Relaxed crystal structures

Sr3PbTe4 (Pm-3m), relaxed in r2SCAN+rVV10:
{"group": "Pm-3m", "cell": {"a": 6.626}, "sites": [["Pb", "1a", 0, 0, 0], ["Sr", "3c", 0, 0.5, 0.5], ["Te", "3d", 0.5, 0, 0], ["Te", "1b", 0.5, 0.5, 0.5]]}

LiSrAgTe2 (P3m1), relaxed in r2SCAN+rVV10:
{"group": "P3m1", "cell": {"a": 4.661, "c": 7.621}, "sites": [["Sr", "1a", 0, 0, 0], ["Te", "1b", "1/3", "2/3", 0.2511], ["Te", "1c", "2/3", "1/3", 0.745], ["Li", "1b", "1/3", "2/3", 0.6178], ["Ag", "1c", "2/3", "1/3", 0.3712]]}

Li2SrTe2 (P-3m1), relaxed in r2SCAN+rVV10:
{"group": "P-3m1", "cell": {"a": 4.638, "c": 7.651}, "sites": [["Sr", "1a", 0, 0, 0], ["Te", "2d", "1/3", "2/3", 0.2573], ["Li", "2d", "1/3", "2/3", 0.6233]]}

LiSrAgTe2 (P2/m), relaxed in r2SCAN+rVV10:
{"group": "P2/m", "cell": {"a": 8.045, "b": 4.65, "c": 7.648, "beta": 89.44}, "sites": [["Sr", "1a", 0, 0, 0], ["Sr", "1e", 0.5, 0.5, 0], ["Te", "2m", 0.3261, 0, 0.2514], ["Te", "2n", 0.8359, 0.5, 0.2555], ["Ag", "2m", 0.3405, 0, 0.6277], ["Li", "2n", 0.8302, 0.5, 0.6176]]}

LiSrAgTe2 (Pnma), relaxed in r2SCAN+rVV10:
{"group": "Pnma", "cell": {"a": 10.619, "b": 4.485, "c": 11.597}, "sites": [["Sr", "4c", 0.2555, 0.25, 0.3065], ["Li", "4c", 0.0563, 0.25, 0.5818], ["Ag", "4c", 0.062, 0.25, 0.0485], ["Te", "4c", 0.4865, 0.25, 0.6935], ["Te", "4c", 0.3229, 0.25, 0.0176]]}
